Relaxed structures from a DFT study of RhCl(CO)2 adsorbed on Rh(111) precovered with 3.0 Cl per nm²

They can include metastable forms and reference structures, such as a clean host or a free molecule. Learned potentials proposed many of the starting structures, and made any amorphous part.

A slab (Cl3Rh64), relaxed in rev-vdW-DF2 with the first 32 atoms held:
67
Lattice="10.7803 0 0 -5.3901 9.336 0 0 0 22.5" pbc="T T F"
Rh 0 1.556 6
Rh 2.695 1.556 6
Rh 5.39 1.556 6
Rh 8.085 1.556 6
Rh -1.347 3.89 6
Rh 1.347 3.89 6
Rh 4.043 3.89 6
Rh 6.738 3.89 6
Rh -2.695 6.224 6
Rh 0 6.224 6
Rh 2.695 6.224 6
Rh 5.39 6.224 6
Rh -4.043 8.558 6
Rh -1.348 8.558 6
Rh 1.348 8.558 6
Rh 4.043 8.558 6
Rh 1.347 0.778 8.2
Rh 4.043 0.778 8.2
Rh 6.738 0.778 8.2
Rh 9.433 0.778 8.2
Rh 0 3.112 8.2
Rh 2.695 3.112 8.2
Rh 5.39 3.112 8.2
Rh 8.085 3.112 8.2
Rh -1.347 5.446 8.2
Rh 1.347 5.446 8.2
Rh 4.043 5.446 8.2
Rh 6.738 5.446 8.2
Rh -2.695 7.78 8.2
Rh 0 7.78 8.2
Rh 2.695 7.78 8.2
Rh 5.39 7.78 8.2
Rh 2.693 0.007 10.355
Rh 5.406 0.01 10.407
Rh 8.082 0.004 10.363
Rh 10.764 0.009 10.409
Rh 1.342 2.337 10.357
Rh 4.039 2.337 10.36
Rh 6.734 2.336 10.359
Rh 9.428 2.335 10.363
Rh 8.085 4.649 10.407
Rh -0.002 4.67 10.36
Rh 2.696 4.668 10.429
Rh 5.386 4.669 10.36
Rh -1.349 7.003 10.352
Rh 1.345 7.003 10.36
Rh 4.037 7.006 10.357
Rh 6.731 7.001 10.355
Rh 2.692 1.522 12.519
Rh 8.08 1.559 12.517
Rh -2.701 6.246 12.523
Rh -0.037 6.246 12.518
Rh 5.418 6.244 12.518
Rh -4.03 8.551 12.523
Rh -1.369 8.552 12.523
Rh 0.005 1.522 12.559
Rh 5.379 1.526 12.559
Rh -1.382 3.919 12.562
Rh 1.364 3.905 12.557
Rh 4.013 3.907 12.559
Rh 6.758 3.915 12.559
Rh 2.691 6.202 12.557
Rh 1.305 8.573 12.562
Rh 4.075 8.57 12.559
Cl -0.01 3.12 14.4
Cl 5.372 3.122 14.405
Cl 2.683 7.785 14.4

A slab (Cl3Rh64), relaxed in rev-vdW-DF2 with the first 32 atoms held:
67
Lattice="10.7803 0 0 -5.3901 9.336 0 0 0 22.5" pbc="T T F"
Rh 0 1.556 6
Rh 2.695 1.556 6
Rh 5.39 1.556 6
Rh 8.085 1.556 6
Rh -1.347 3.89 6
Rh 1.347 3.89 6
Rh 4.043 3.89 6
Rh 6.738 3.89 6
Rh -2.695 6.224 6
Rh 0 6.224 6
Rh 2.695 6.224 6
Rh 5.39 6.224 6
Rh -4.043 8.558 6
Rh -1.348 8.558 6
Rh 1.348 8.558 6
Rh 4.043 8.558 6
Rh 1.347 0.778 8.2
Rh 4.043 0.778 8.2
Rh 6.738 0.778 8.2
Rh 9.433 0.778 8.2
Rh 0 3.112 8.2
Rh 2.695 3.112 8.2
Rh 5.39 3.112 8.2
Rh 8.085 3.112 8.2
Rh -1.347 5.446 8.2
Rh 1.347 5.446 8.2
Rh 4.043 5.446 8.2
Rh 6.738 5.446 8.2
Rh -2.695 7.78 8.2
Rh 0 7.78 8.2
Rh 2.695 7.78 8.2
Rh 5.39 7.78 8.2
Rh 0.001 0.003 10.36
Rh 2.69 0.004 10.361
Rh 5.384 0.018 10.385
Rh 8.082 0.004 10.354
Rh -1.335 2.344 10.41
Rh 1.343 2.334 10.362
Rh 4.028 2.329 10.39
Rh 6.733 2.339 10.358
Rh -0.003 4.672 10.357
Rh 2.705 4.658 10.383
Rh 5.387 4.667 10.357
Rh 8.07 4.662 10.387
Rh -4.029 7.01 10.408
Rh -1.351 7.005 10.359
Rh 1.331 6.993 10.382
Rh 4.043 7.007 10.355
Rh 8.095 1.529 12.523
Rh 2.699 1.562 12.549
Rh 1.358 3.91 12.521
Rh 6.739 3.897 12.544
Rh 2.695 6.239 12.524
Rh 5.365 6.254 12.521
Rh 4.006 8.543 12.521
Rh -1.326 8.567 12.518
Rh 1.354 8.557 12.522
Rh 5.401 1.514 12.562
Rh -0.041 1.573 12.565
Rh -1.348 3.862 12.559
Rh 4.002 3.926 12.562
Rh -2.73 6.246 12.559
Rh 0.036 6.247 12.559
Rh -4.054 8.527 12.562
Cl 1.327 0.779 14.404
Cl 5.379 3.12 14.398
Cl -1.359 5.46 14.4

A slab (Cl3Rh64), relaxed in rev-vdW-DF2 with the first 32 atoms held:
67
Lattice="10.7803 0 0 -5.3901 9.336 0 0 0 22.5" pbc="T T F"
Rh 0 1.556 6
Rh 2.695 1.556 6
Rh 5.39 1.556 6
Rh 8.085 1.556 6
Rh -1.347 3.89 6
Rh 1.347 3.89 6
Rh 4.043 3.89 6
Rh 6.738 3.89 6
Rh -2.695 6.224 6
Rh 0 6.224 6
Rh 2.695 6.224 6
Rh 5.39 6.224 6
Rh -4.043 8.558 6
Rh -1.348 8.558 6
Rh 1.348 8.558 6
Rh 4.043 8.558 6
Rh 1.347 0.778 8.2
Rh 4.043 0.778 8.2
Rh 6.738 0.778 8.2
Rh 9.433 0.778 8.2
Rh 0 3.112 8.2
Rh 2.695 3.112 8.2
Rh 5.39 3.112 8.2
Rh 8.085 3.112 8.2
Rh -1.347 5.446 8.2
Rh 1.347 5.446 8.2
Rh 4.043 5.446 8.2
Rh 6.738 5.446 8.2
Rh -2.695 7.78 8.2
Rh 0 7.78 8.2
Rh 2.695 7.78 8.2
Rh 5.39 7.78 8.2
Rh 2.697 -0.001 10.356
Rh 8.073 0 10.376
Rh 10.771 0.001 10.355
Rh 1.347 2.321 10.402
Rh 4.041 2.335 10.36
Rh 6.736 2.317 10.407
Rh 9.427 2.336 10.358
Rh -0.006 4.678 10.372
Rh 2.694 4.679 10.367
Rh 5.385 4.668 10.354
Rh 8.082 4.67 10.353
Rh -1.341 7.014 10.399
Rh 1.343 7.006 10.353
Rh 4.033 7.014 10.398
Rh 6.733 7.007 10.36
Rh 0.004 9.334 10.372
Rh -1.365 3.923 12.519
Rh 1.343 3.879 12.51
Rh 4.046 3.921 12.52
Rh 6.732 3.909 12.524
Rh -2.716 6.212 12.525
Rh 5.402 6.209 12.526
Rh -4.048 8.524 12.515
Rh -1.38 8.533 12.549
Rh 4.069 8.529 12.546
Rh 0.018 1.582 12.553
Rh 2.66 1.584 12.558
Rh 5.406 1.591 12.56
Rh 8.052 1.592 12.563
Rh -0.019 6.208 12.572
Rh 2.706 6.207 12.577
Rh 1.342 8.551 12.554
Cl 4.014 0.796 14.398
Cl 9.43 0.798 14.396
Cl 1.354 6.992 14.444

A slab (Cl3Rh64), relaxed in rev-vdW-DF2 with the first 32 atoms held:
67
Lattice="10.7803 0 0 -5.3901 9.336 0 0 0 22.5" pbc="T T F"
Rh 0 1.556 6
Rh 2.695 1.556 6
Rh 5.39 1.556 6
Rh 8.085 1.556 6
Rh -1.347 3.89 6
Rh 1.347 3.89 6
Rh 4.043 3.89 6
Rh 6.738 3.89 6
Rh -2.695 6.224 6
Rh 0 6.224 6
Rh 2.695 6.224 6
Rh 5.39 6.224 6
Rh -4.043 8.558 6
Rh -1.348 8.558 6
Rh 1.348 8.558 6
Rh 4.043 8.558 6
Rh 1.347 0.778 8.2
Rh 4.043 0.778 8.2
Rh 6.738 0.778 8.2
Rh 9.433 0.778 8.2
Rh 0 3.112 8.2
Rh 2.695 3.112 8.2
Rh 5.39 3.112 8.2
Rh 8.085 3.112 8.2
Rh -1.347 5.446 8.2
Rh 1.347 5.446 8.2
Rh 4.043 5.446 8.2
Rh 6.738 5.446 8.2
Rh -2.695 7.78 8.2
Rh 0 7.78 8.2
Rh 2.695 7.78 8.2
Rh 5.39 7.78 8.2
Rh 2.694 0.002 10.357
Rh 5.384 0.003 10.356
Rh 8.082 0.02 10.383
Rh 10.775 0.001 10.356
Rh 1.36 2.327 10.382
Rh 4.039 2.348 10.385
Rh 6.722 2.33 10.386
Rh 9.428 2.337 10.356
Rh -0.018 4.657 10.381
Rh 2.696 4.673 10.357
Rh 5.401 4.661 10.38
Rh 8.081 4.667 10.357
Rh -1.35 7.021 10.381
Rh 1.363 6.996 10.379
Rh 4.04 7 10.358
Rh 6.722 6.997 10.382
Rh 0.014 1.54 12.521
Rh 5.398 1.553 12.546
Rh 1.318 3.889 12.521
Rh 4.025 3.886 12.545
Rh 6.73 3.906 12.546
Rh -0.008 6.225 12.521
Rh -2.694 6.252 12.519
Rh 1.362 8.546 12.52
Rh -4.072 8.553 12.519
Rh 4.043 8.585 12.521
Rh 8.092 1.518 12.559
Rh 2.647 1.575 12.56
Rh -1.315 3.914 12.558
Rh 2.647 6.249 12.562
Rh 5.417 6.256 12.559
Rh -1.348 8.517 12.559
Cl 4.024 0.774 14.398
Cl 8.081 3.123 14.401
Cl 4.024 5.465 14.399

A slab (C2Cl4O2Rh65), relaxed in rev-vdW-DF2 with the first 32 atoms held:
73
Lattice="10.7803 0 0 -5.3901 9.336 0 0 0 25" pbc="T T F"
Rh 0 1.556 6
Rh 2.695 1.556 6
Rh 5.39 1.556 6
Rh 8.085 1.556 6
Rh -1.347 3.89 6
Rh 1.347 3.89 6
Rh 4.043 3.89 6
Rh 6.738 3.89 6
Rh -2.695 6.224 6
Rh 0 6.224 6
Rh 2.695 6.224 6
Rh 5.39 6.224 6
Rh -4.043 8.558 6
Rh -1.348 8.558 6
Rh 1.348 8.558 6
Rh 4.043 8.558 6
Rh 1.347 0.778 8.2
Rh 4.043 0.778 8.2
Rh 6.738 0.778 8.2
Rh 9.433 0.778 8.2
Rh 0 3.112 8.2
Rh 2.695 3.112 8.2
Rh 5.39 3.112 8.2
Rh 8.085 3.112 8.2
Rh -1.347 5.446 8.2
Rh 1.347 5.446 8.2
Rh 4.043 5.446 8.2
Rh 6.738 5.446 8.2
Rh -2.695 7.78 8.2
Rh 0 7.78 8.2
Rh 2.695 7.78 8.2
Rh 5.39 7.78 8.2
Rh 0.001 0.005 10.35
Rh 8.075 4.668 10.35
Rh 2.687 0.01 10.373
Rh -1.346 2.333 10.355
Rh 1.364 2.329 10.439
Rh 4.041 2.335 10.357
Rh 6.741 2.33 10.399
Rh -0.003 4.668 10.36
Rh 2.687 4.674 10.354
Rh 5.377 4.668 10.356
Rh -4.047 7.008 10.356
Rh -1.354 7.005 10.425
Rh 1.336 7.024 10.392
Rh 4.033 7.006 10.429
Rh -0.023 9.335 10.373
Rh 2.676 9.331 10.379
Rh 0.012 1.571 12.544
Rh 5.396 1.573 12.49
Rh 8.055 1.581 12.542
Rh -1.363 3.885 12.509
Rh 4.032 3.884 12.512
Rh 6.716 3.851 12.548
Rh -2.707 6.195 12.536
Rh -4.07 8.56 12.507
Rh 1.335 3.876 12.552
Rh -0.034 6.213 12.555
Rh 2.709 6.24 12.566
Rh 5.346 6.233 12.563
Rh -1.398 8.485 12.642
Rh 4.041 8.537 12.559
Rh 1.319 8.576 12.627
Rh 2.671 1.588 12.736
Cl 9.497 0.819 14.392
Cl 1.327 5.438 14.406
Cl 6.673 5.389 14.396
C -1.771 8.302 14.548
Rh 4.367 0.824 14.687
C 2.586 1.736 14.708
Cl 1.104 9.05 15.022
O -2.143 7.671 15.472
O 1.911 2.109 15.6

A slab (C2Cl4O2Rh65), relaxed in rev-vdW-DF2 with the first 32 atoms held:
73
Lattice="10.7803 0 0 -5.3901 9.336 0 0 0 25" pbc="T T F"
Rh 0 1.556 6
Rh 2.695 1.556 6
Rh 5.39 1.556 6
Rh 8.085 1.556 6
Rh -1.347 3.89 6
Rh 1.347 3.89 6
Rh 4.043 3.89 6
Rh 6.738 3.89 6
Rh -2.695 6.224 6
Rh 0 6.224 6
Rh 2.695 6.224 6
Rh 5.39 6.224 6
Rh -4.043 8.558 6
Rh -1.348 8.558 6
Rh 1.348 8.558 6
Rh 4.043 8.558 6
Rh 1.347 0.778 8.2
Rh 4.043 0.778 8.2
Rh 6.738 0.778 8.2
Rh 9.433 0.778 8.2
Rh 0 3.112 8.2
Rh 2.695 3.112 8.2
Rh 5.39 3.112 8.2
Rh 8.085 3.112 8.2
Rh -1.347 5.446 8.2
Rh 1.347 5.446 8.2
Rh 4.043 5.446 8.2
Rh 6.738 5.446 8.2
Rh -2.695 7.78 8.2
Rh 0 7.78 8.2
Rh 2.695 7.78 8.2
Rh 5.39 7.78 8.2
Rh -0.003 0.005 10.355
Rh 2.678 0.003 10.395
Rh 5.373 -0.001 10.367
Rh 8.081 0.003 10.415
Rh 1.367 2.334 10.425
Rh 4.034 2.332 10.353
Rh 6.72 2.325 10.363
Rh 9.428 2.332 10.356
Rh -0.012 4.66 10.383
Rh 2.687 4.674 10.354
Rh 5.391 4.673 10.403
Rh 8.078 4.67 10.351
Rh -4.044 7.009 10.353
Rh -1.341 7.009 10.398
Rh 1.337 7.022 10.385
Rh 4.021 6.997 10.383
Rh 8.081 1.541 12.54
Rh -0.009 1.562 12.524
Rh 5.377 1.566 12.479
Rh -1.352 3.891 12.539
Rh 4.047 3.889 12.518
Rh -2.714 6.201 12.506
Rh -0.032 6.215 12.547
Rh 2.698 6.224 12.548
Rh -4.063 8.567 12.531
Rh 1.341 3.865 12.556
Rh 6.691 3.903 12.554
Rh 5.379 6.189 12.559
Rh -1.38 8.483 12.624
Rh 1.339 8.582 12.616
Rh 4.012 8.576 12.551
Rh 2.671 1.584 12.739
Cl 8.078 3.171 14.403
Cl 1.33 5.439 14.405
Cl 5.343 7.778 14.409
C -1.692 8.253 14.535
Rh 4.372 0.799 14.693
C 2.547 1.631 14.712
Cl 1.212 9.164 14.975
O -2.041 7.555 15.419
O 1.828 1.922 15.6

A slab (C2Cl4O2Rh65), relaxed in rev-vdW-DF2 with the first 32 atoms held:
73
Lattice="10.7803 0 0 -5.3901 9.336 0 0 0 25" pbc="T T F"
Rh 0 1.556 6
Rh 2.695 1.556 6
Rh 5.39 1.556 6
Rh 8.085 1.556 6
Rh -1.347 3.89 6
Rh 1.347 3.89 6
Rh 4.043 3.89 6
Rh 6.738 3.89 6
Rh -2.695 6.224 6
Rh 0 6.224 6
Rh 2.695 6.224 6
Rh 5.39 6.224 6
Rh -4.043 8.558 6
Rh -1.348 8.558 6
Rh 1.348 8.558 6
Rh 4.043 8.558 6
Rh 1.347 0.778 8.2
Rh 4.043 0.778 8.2
Rh 6.738 0.778 8.2
Rh 9.433 0.778 8.2
Rh 0 3.112 8.2
Rh 2.695 3.112 8.2
Rh 5.39 3.112 8.2
Rh 8.085 3.112 8.2
Rh -1.347 5.446 8.2
Rh 1.347 5.446 8.2
Rh 4.043 5.446 8.2
Rh 6.738 5.446 8.2
Rh -2.695 7.78 8.2
Rh 0 7.78 8.2
Rh 2.695 7.78 8.2
Rh 5.39 7.78 8.2
Rh 2.687 0.002 10.37
Rh 8.075 0.003 10.361
Rh 10.754 0.014 10.389
Rh 1.348 2.335 10.355
Rh 4.041 2.337 10.361
Rh 6.73 2.338 10.355
Rh 9.429 2.337 10.36
Rh -2.691 4.661 10.403
Rh 0 4.677 10.359
Rh 2.702 4.673 10.43
Rh 5.39 4.689 10.386
Rh -4.048 7.01 10.365
Rh -1.349 7.01 10.353
Rh 1.345 7.006 10.358
Rh 4.048 7.005 10.376
Rh -0.012 9.331 10.436
Rh 5.397 1.547 12.543
Rh 2.692 1.557 12.524
Rh 8.094 1.562 12.51
Rh -2.67 6.212 12.499
Rh -0.006 6.236 12.513
Rh -4.025 8.57 12.541
Rh 4.074 8.588 12.544
Rh 0.017 1.524 12.552
Rh -1.367 3.909 12.554
Rh 1.372 3.905 12.557
Rh 4.018 3.908 12.563
Rh 6.777 3.906 12.553
Rh 2.687 6.208 12.564
Rh 5.413 6.251 12.612
Rh 1.331 8.581 12.555
Rh -1.335 8.569 12.734
Cl -0.003 3.122 14.4
Cl 5.403 3.113 14.389
Cl 2.638 7.809 14.405
Rh -2.864 7.534 14.7
C -1.329 8.856 14.683
Cl 5.748 6.533 14.961
O 4.603 0.119 15.54
C -1.946 6.411 15.896
O -1.334 5.66 16.519

A slab (C2Cl4O2Rh65), relaxed in rev-vdW-DF2 with the first 32 atoms held:
73
Lattice="10.7803 0 0 -5.3901 9.336 0 0 0 25" pbc="T T F"
Rh 0 1.556 6
Rh 2.695 1.556 6
Rh 5.39 1.556 6
Rh 8.085 1.556 6
Rh -1.347 3.89 6
Rh 1.347 3.89 6
Rh 4.043 3.89 6
Rh 6.738 3.89 6
Rh -2.695 6.224 6
Rh 0 6.224 6
Rh 2.695 6.224 6
Rh 5.39 6.224 6
Rh -4.043 8.558 6
Rh -1.348 8.558 6
Rh 1.348 8.558 6
Rh 4.043 8.558 6
Rh 1.347 0.778 8.2
Rh 4.043 0.778 8.2
Rh 6.738 0.778 8.2
Rh 9.433 0.778 8.2
Rh 0 3.112 8.2
Rh 2.695 3.112 8.2
Rh 5.39 3.112 8.2
Rh 8.085 3.112 8.2
Rh -1.347 5.446 8.2
Rh 1.347 5.446 8.2
Rh 4.043 5.446 8.2
Rh 6.738 5.446 8.2
Rh -2.695 7.78 8.2
Rh 0 7.78 8.2
Rh 2.695 7.78 8.2
Rh 5.39 7.78 8.2
Rh -1.34 2.339 10.349
Rh 0.007 0.004 10.405
Rh 8.081 0.004 10.365
Rh 1.345 2.336 10.354
Rh 4.049 2.342 10.385
Rh 6.744 2.334 10.358
Rh -2.69 4.667 10.419
Rh -0.004 4.672 10.361
Rh 2.684 4.665 10.385
Rh 5.402 4.661 10.382
Rh -1.348 6.999 10.357
Rh 1.358 7.02 10.421
Rh 4.038 6.999 10.355
Rh 6.723 6.989 10.385
Rh -2.693 9.333 10.356
Rh -0.011 9.327 10.382
Rh 8.074 1.524 12.517
Rh 2.704 1.558 12.51
Rh 5.352 1.553 12.503
Rh 1.35 3.885 12.542
Rh 0.001 6.224 12.521
Rh 5.39 6.231 12.548
Rh -1.336 8.562 12.547
Rh 4.047 8.57 12.524
Rh -0.008 1.517 12.556
Rh 4.037 3.842 12.553
Rh -1.371 3.892 12.553
Rh 6.76 3.862 12.61
Rh -2.692 6.194 12.553
Rh 2.667 6.231 12.552
Rh -4.074 8.574 12.557
Rh 1.35 8.548 12.75
Cl 0.006 3.101 14.404
Cl 4.023 5.431 14.393
Cl -2.722 7.768 14.408
Rh 6.626 1.095 14.691
C 1.574 8.424 14.697
Cl 6.951 3.472 14.952
O 1.801 7.669 15.572
C 5.203 0.924 15.906
O 4.251 0.822 16.546

A slab (C2Cl4O2Rh65), relaxed in rev-vdW-DF2 with the first 32 atoms held:
73
Lattice="10.7803 0 0 -5.3901 9.336 0 0 0 25" pbc="T T F"
Rh 0 1.556 6
Rh 2.695 1.556 6
Rh 5.39 1.556 6
Rh 8.085 1.556 6
Rh -1.347 3.89 6
Rh 1.347 3.89 6
Rh 4.043 3.89 6
Rh 6.738 3.89 6
Rh -2.695 6.224 6
Rh 0 6.224 6
Rh 2.695 6.224 6
Rh 5.39 6.224 6
Rh -4.043 8.558 6
Rh -1.348 8.558 6
Rh 1.348 8.558 6
Rh 4.043 8.558 6
Rh 1.347 0.778 8.2
Rh 4.043 0.778 8.2
Rh 6.738 0.778 8.2
Rh 9.433 0.778 8.2
Rh 0 3.112 8.2
Rh 2.695 3.112 8.2
Rh 5.39 3.112 8.2
Rh 8.085 3.112 8.2
Rh -1.347 5.446 8.2
Rh 1.347 5.446 8.2
Rh 4.043 5.446 8.2
Rh 6.738 5.446 8.2
Rh -2.695 7.78 8.2
Rh 0 7.78 8.2
Rh 2.695 7.78 8.2
Rh 5.39 7.78 8.2
Rh 1.344 7.002 10.347
Rh 2.685 0.014 10.373
Rh 5.394 0.002 10.362
Rh 10.765 0.004 10.352
Rh 1.325 2.335 10.379
Rh 4.042 2.343 10.354
Rh 6.745 2.345 10.399
Rh -1.361 2.357 10.387
Rh -0.004 4.665 10.405
Rh 2.695 4.68 10.367
Rh 5.373 4.673 10.397
Rh 8.069 4.667 10.368
Rh -1.357 6.985 10.365
Rh 4.061 6.996 10.438
Rh 6.731 7 10.353
Rh 2.688 9.333 10.371
Rh 5.373 1.509 12.512
Rh 0.003 1.556 12.546
Rh 1.315 3.886 12.535
Rh 4.026 3.894 12.532
Rh -2.687 6.247 12.48
Rh -0.03 6.244 12.547
Rh 4.055 8.544 12.543
Rh -4.028 8.556 12.512
Rh -1.385 8.564 12.504
Rh 2.693 1.509 12.555
Rh 8.047 1.547 12.551
Rh 6.703 3.813 12.629
Rh -1.36 3.917 12.616
Rh 2.675 6.236 12.569
Rh 1.299 8.56 12.557
Rh 5.377 6.248 12.743
Cl 9.42 0.771 14.401
Cl 2.652 3.094 14.403
Cl 1.361 7.027 14.441
C 6.404 3.599 14.542
Rh 7.102 5.474 14.688
C 5.296 6.338 14.72
Cl -1.455 4.495 14.979
O 6.055 2.913 15.436
O 4.611 6.669 15.621

A slab (Cl3Rh64), relaxed in rev-vdW-DF2 with the first 32 atoms held:
67
Lattice="10.7803 0 0 -5.3901 9.336 0 0 0 25" pbc="T T F"
Rh 0 1.556 6
Rh 2.695 1.556 6
Rh 5.39 1.556 6
Rh 8.085 1.556 6
Rh -1.347 3.89 6
Rh 1.347 3.89 6
Rh 4.043 3.89 6
Rh 6.738 3.89 6
Rh -2.695 6.224 6
Rh 0 6.224 6
Rh 2.695 6.224 6
Rh 5.39 6.224 6
Rh -4.043 8.558 6
Rh -1.348 8.558 6
Rh 1.348 8.558 6
Rh 4.043 8.558 6
Rh 1.347 0.778 8.2
Rh 4.043 0.778 8.2
Rh 6.738 0.778 8.2
Rh 9.433 0.778 8.2
Rh 0 3.112 8.2
Rh 2.695 3.112 8.2
Rh 5.39 3.112 8.2
Rh 8.085 3.112 8.2
Rh -1.347 5.446 8.2
Rh 1.347 5.446 8.2
Rh 4.043 5.446 8.2
Rh 6.738 5.446 8.2
Rh -2.695 7.78 8.2
Rh 0 7.78 8.2
Rh 2.695 7.78 8.2
Rh 5.39 7.78 8.2
Rh 5.391 0.005 10.355
Rh 8.099 0.008 10.407
Rh 10.777 0.003 10.359
Rh 4.04 2.338 10.353
Rh 6.738 2.337 10.36
Rh 9.428 2.338 10.361
Rh 1.341 2.352 10.385
Rh -0.014 4.663 10.39
Rh 2.691 4.673 10.358
Rh 5.403 4.678 10.409
Rh 8.08 4.668 10.362
Rh -4.045 7.006 10.357
Rh -1.338 6.992 10.383
Rh 1.344 7.001 10.357
Rh 4.028 6.997 10.387
Rh -2.712 9.327 10.382
Rh 5.354 1.541 12.521
Rh 0.022 1.565 12.518
Rh 2.702 1.555 12.523
Rh -1.344 3.896 12.549
Rh 4.052 3.863 12.523
Rh -2.684 6.244 12.521
Rh 2.697 6.231 12.544
Rh -1.348 8.573 12.525
Rh 1.323 8.588 12.521
Rh 8.074 1.525 12.562
Rh 1.359 3.848 12.562
Rh 6.696 3.906 12.565
Rh 5.39 6.196 12.559
Rh -0.041 6.26 12.562
Rh -4.007 8.581 12.559
Rh 4.008 8.58 12.559
Cl 8.064 3.113 14.403
Cl 1.337 5.454 14.398
Cl 5.379 7.794 14.4
